Relaxed structures: Fm-3m K2O(111) on I4/mmm Ca4P2O(101)

4 cells of K2O(111) on 2 of Ca4P2O(101), with [10-1] along [010]; the film is strained by +1.0% and +0.1% in the plane and −0.4% along its normal. The learned potential PET-MAD placed the film on the substrate, for up to three pairs of terminations. DFT then relaxed up to 6 Å on each side of the interface, with the rest of the substrate held and the rest of the film rigid, and the same atoms of each slab alone.

The interface (40 Ca, 40 K, 30 O and 20 P atoms), relaxed in r2SCAN+rVV10:
130
Lattice="4.4829 0 0 0 15.6634 0 0 0 51.84" pbc="T T F"
Ca 2.236 6.265 6.69
Ca 4.477 14.097 6.69
O 4.477 6.832 6.79
O 2.235 14.664 6.79
Ca 2.235 0.966 7.908
Ca 4.476 8.798 7.908
P 2.241 3.794 8.393
P 4.482 11.626 8.393
Ca 4.482 5.582 8.743
Ca 2.24 13.414 8.743
P 2.236 7.744 9.454
P 4.478 15.576 9.454
Ca 0.001 2.685 10.321
Ca 2.242 10.517 10.321
O 0 5.188 10.996
Ca 2.241 5.179 10.997
Ca 0 13.011 10.997
O 2.241 13.019 10.996
Ca 0 7.624 11.727
Ca 2.241 15.455 11.727
P 2.241 2.535 12.547
P 0 10.367 12.547
Ca 0 4.491 13.131
Ca 2.241 12.322 13.131
P 2.241 6.446 13.715
P 0 14.278 13.715
Ca 0 1.358 14.534
Ca 2.241 9.189 14.534
O 0 3.849 15.279
Ca 2.241 3.849 15.279
Ca 0 11.681 15.279
O 2.241 11.681 15.279
Ca 0 6.341 16.023
Ca 2.241 14.172 16.023
P 2.241 1.252 16.842
P 0 9.084 16.842
Ca 0 3.208 17.426
Ca 2.241 11.039 17.426
P 2.241 5.163 18.011
P 0 12.995 18.011
Ca 0 0.075 18.83
Ca 2.241 7.906 18.83
O 0 2.566 19.574
Ca 2.241 2.566 19.574
Ca 0 10.398 19.574
O 2.241 10.398 19.574
Ca 0 5.058 20.318
Ca 2.241 12.889 20.318
P 0 7.801 21.138
P 2.241 15.632 21.138
Ca 0 1.924 21.722
Ca 2.241 9.756 21.722
P 2.269 3.921 22.258
P 4.455 11.753 22.258
Ca 2.204 6.69 23.155
Ca 0.038 14.522 23.155
O 0.069 1.211 23.872
Ca 2.314 1.286 23.856
O 2.173 9.043 23.872
Ca 4.411 9.118 23.856
Ca 0.124 3.859 24.482
Ca 2.117 11.691 24.482
P 0.166 6.581 25.558
P 2.075 14.413 25.559
Ca 0.187 0.91 26.103
Ca 2.055 8.741 26.102
P 2.459 2.743 26.282
P 4.265 10.574 26.282
Ca 2.605 5.371 27.142
Ca 4.119 13.202 27.143
K 0.486 3.502 28.575
K 1.758 11.332 28.573
K 2.802 0.295 28.671
K 3.922 8.129 28.672
O 3.094 5.294 29.285
O 3.628 13.126 29.285
O 0.607 1.224 29.812
O 1.634 9.057 29.815
K 1.171 6.515 30.423
K 1.07 14.345 30.422
K 2.927 2.669 30.543
K 3.797 10.504 30.546
K 3.382 5.247 32.293
K 3.34 13.08 32.294
K 0.944 1.265 32.378
K 1.296 9.096 32.379
O 3.278 2.651 33.225
O 1.136 6.48 33.219
O 3.444 10.483 33.226
O 1.103 14.312 33.219
K 1.12 3.907 34.137
K 3.361 7.822 34.137
K 1.12 11.738 34.137
K 3.361 15.654 34.137
K 3.361 2.601 35.958
K 1.12 6.517 35.958
K 3.361 10.433 35.958
K 1.12 14.349 35.958
O 1.12 3.907 36.868
O 3.361 7.822 36.868
O 1.12 11.738 36.868
O 3.361 15.654 36.868
K 1.12 1.296 37.778
K 3.361 5.212 37.778
K 1.12 9.128 37.778
K 3.361 13.044 37.778
K 1.12 3.907 39.598
K 3.361 7.822 39.598
K 1.12 11.738 39.598
K 3.361 15.654 39.598
O 1.125 1.292 40.489
O 3.366 5.208 40.489
O 1.125 9.124 40.489
O 3.366 13.04 40.489
K 3.361 2.598 41.391
K 1.119 6.514 41.391
K 3.361 10.43 41.391
K 1.119 14.345 41.391
K 1.126 1.287 43.211
K 3.368 5.203 43.211
K 1.126 9.118 43.211
K 3.368 13.034 43.211
O 3.367 2.592 44.108
O 1.125 6.508 44.108
O 3.367 10.424 44.108
O 1.125 14.34 44.108
K 1.125 3.892 45.144
K 3.367 7.808 45.144
K 1.125 11.724 45.144
K 3.367 15.64 45.144

The strained slab of Fm-3m K2O(111) alone (40 K and 20 O atoms), relaxed in r2SCAN+rVV10:
60
Lattice="4.4829 0 0 0 15.6634 0 0 0 30.24" pbc="T T F"
K 1.119 3.912 6.887
K 3.361 7.828 6.887
K 1.119 11.744 6.887
K 3.361 15.659 6.887
O 1.12 1.294 7.867
O 3.361 5.21 7.867
O 1.12 9.126 7.867
O 3.361 13.042 7.867
K 3.361 2.601 8.764
K 1.119 6.517 8.764
K 3.361 10.433 8.764
K 1.119 14.349 8.764
K 1.119 1.289 10.586
K 3.361 5.205 10.586
K 1.119 9.12 10.586
K 3.361 13.036 10.586
O 3.361 2.594 11.486
O 1.12 6.51 11.486
O 3.361 10.426 11.486
O 1.12 14.342 11.486
K 1.12 3.898 12.392
K 3.361 7.814 12.392
K 1.12 11.73 12.392
K 3.361 15.646 12.392
K 3.361 2.593 14.212
K 1.12 6.509 14.212
K 3.361 10.425 14.212
K 1.12 14.341 14.212
O 1.12 3.898 15.122
O 3.361 7.814 15.122
O 1.12 11.73 15.122
O 3.361 15.646 15.122
K 1.12 1.288 16.032
K 3.361 5.204 16.032
K 1.12 9.12 16.032
K 3.361 13.035 16.032
K 1.12 3.898 17.852
K 3.361 7.814 17.852
K 1.12 11.73 17.852
K 3.361 15.646 17.852
O 1.124 1.284 18.743
O 3.366 5.2 18.743
O 1.124 9.116 18.743
O 3.366 13.032 18.743
K 3.361 2.59 19.646
K 1.119 6.506 19.646
K 3.361 10.421 19.646
K 1.119 14.337 19.646
K 1.126 1.279 21.465
K 3.368 5.194 21.465
K 1.126 9.11 21.465
K 3.368 13.026 21.465
O 3.366 2.584 22.363
O 1.125 6.5 22.363
O 3.366 10.416 22.363
O 1.125 14.332 22.363
K 1.125 3.884 23.398
K 3.366 7.8 23.398
K 1.125 11.716 23.398
K 3.366 15.632 23.398

The interface (40 Ca, 40 K, 30 O and 20 P atoms), relaxed in r2SCAN+rVV10:
130
Lattice="4.4829 0 0 0 15.6634 0 0 0 51.84" pbc="T T F"
Ca 2.23 1.046 6.805
Ca 4.471 8.878 6.805
P 2.242 3.622 7.349
P 0.001 11.453 7.349
Ca 0.001 5.394 7.393
Ca 2.243 13.226 7.393
P 2.23 7.646 8.108
P 4.471 15.477 8.108
Ca 4.481 2.58 9.186
Ca 2.24 10.412 9.186
Ca 2.242 5.111 9.738
O 0 5.163 9.714
Ca 0 12.942 9.738
O 2.241 12.995 9.714
Ca 0.002 7.52 10.464
Ca 2.243 15.351 10.464
P 2.24 2.47 11.373
P 4.481 10.302 11.373
Ca 0 4.491 11.886
Ca 2.241 12.322 11.886
P 2.241 6.446 12.47
P 0 14.278 12.47
Ca 0 1.358 13.29
Ca 2.241 9.189 13.29
O 0 3.849 14.034
Ca 2.241 3.849 14.034
Ca 0 11.681 14.034
O 2.241 11.681 14.034
Ca 0 6.341 14.778
Ca 2.241 14.172 14.778
P 2.241 1.252 15.598
P 0 9.084 15.598
Ca 0 3.208 16.182
Ca 2.241 11.039 16.182
P 2.241 5.163 16.766
P 0 12.995 16.766
Ca 0 0.075 17.585
Ca 2.241 7.906 17.585
O 0 2.566 18.329
Ca 2.241 2.566 18.329
Ca 0 10.398 18.329
O 2.241 10.398 18.329
Ca 0 5.058 19.074
Ca 2.241 12.889 19.074
P 0 7.801 19.893
P 2.241 15.632 19.893
Ca 0 1.924 20.477
Ca 2.241 9.756 20.477
P 2.241 3.88 21.061
P 0 11.712 21.061
Ca 2.187 6.67 21.836
Ca 0.055 14.502 21.836
O 0.059 1.331 22.661
Ca 2.298 1.281 22.671
Ca 4.426 9.113 22.671
O 2.182 9.163 22.661
Ca 4.425 3.74 23.243
Ca 2.301 11.572 23.242
P 4.319 6.525 24.006
P 2.407 14.357 24.008
Ca 0.162 0.797 24.926
Ca 2.078 8.631 24.926
P 2.414 2.656 25.375
P 4.309 10.488 25.376
Ca 2.022 5.501 25.485
Ca 0.221 13.333 25.486
O 2.002 7.304 26.805
O 0.238 15.136 26.807
Ca 2.526 0.127 27.234
Ca 4.196 7.956 27.233
K 0.508 2.376 28.16
K 1.725 10.195 28.167
K 3.587 13.092 28.544
K 3.121 5.276 28.556
O 2.86 0.648 29.289
O 3.855 8.476 29.29
O 0.883 4.476 29.629
O 1.343 12.303 29.625
K 1.366 7.14 30.189
K 0.855 14.975 30.171
K 3.041 2.997 30.518
K 3.673 10.826 30.519
K 3.25 0.454 32.197
K 0.984 4.499 32.229
K 3.457 8.289 32.202
K 1.244 12.335 32.225
O 3.291 3.102 33.137
O 1.175 7.076 33.081
O 3.417 10.932 33.136
O 1.049 14.907 33.081
K 1.113 1.826 34.025
K 3.354 5.742 34.025
K 1.113 9.658 34.025
K 3.354 13.573 34.025
K 3.354 3.131 35.845
K 1.113 7.047 35.845
K 3.354 10.963 35.845
K 1.113 14.879 35.845
O 1.113 1.826 36.755
O 3.354 5.742 36.755
O 1.113 9.658 36.755
O 3.354 13.573 36.755
K 3.354 0.52 37.665
K 1.113 4.436 37.665
K 3.354 8.352 37.665
K 1.113 12.268 37.665
K 1.113 1.826 39.485
K 3.354 5.742 39.485
K 1.113 9.658 39.485
K 3.354 13.573 39.485
O 3.359 0.524 40.377
O 1.117 4.44 40.377
O 3.359 8.356 40.377
O 1.117 12.272 40.377
K 3.354 3.135 41.279
K 1.112 7.05 41.279
K 3.354 10.966 41.279
K 1.112 14.882 41.279
K 3.361 0.53 43.098
K 1.119 4.446 43.098
K 3.361 8.361 43.098
K 1.119 12.277 43.098
O 3.36 3.14 43.996
O 1.118 7.056 43.996
O 3.36 10.972 43.996
O 1.118 14.888 43.996
K 1.118 1.84 45.031
K 3.36 5.756 45.031
K 1.118 9.672 45.031
K 3.36 13.588 45.031
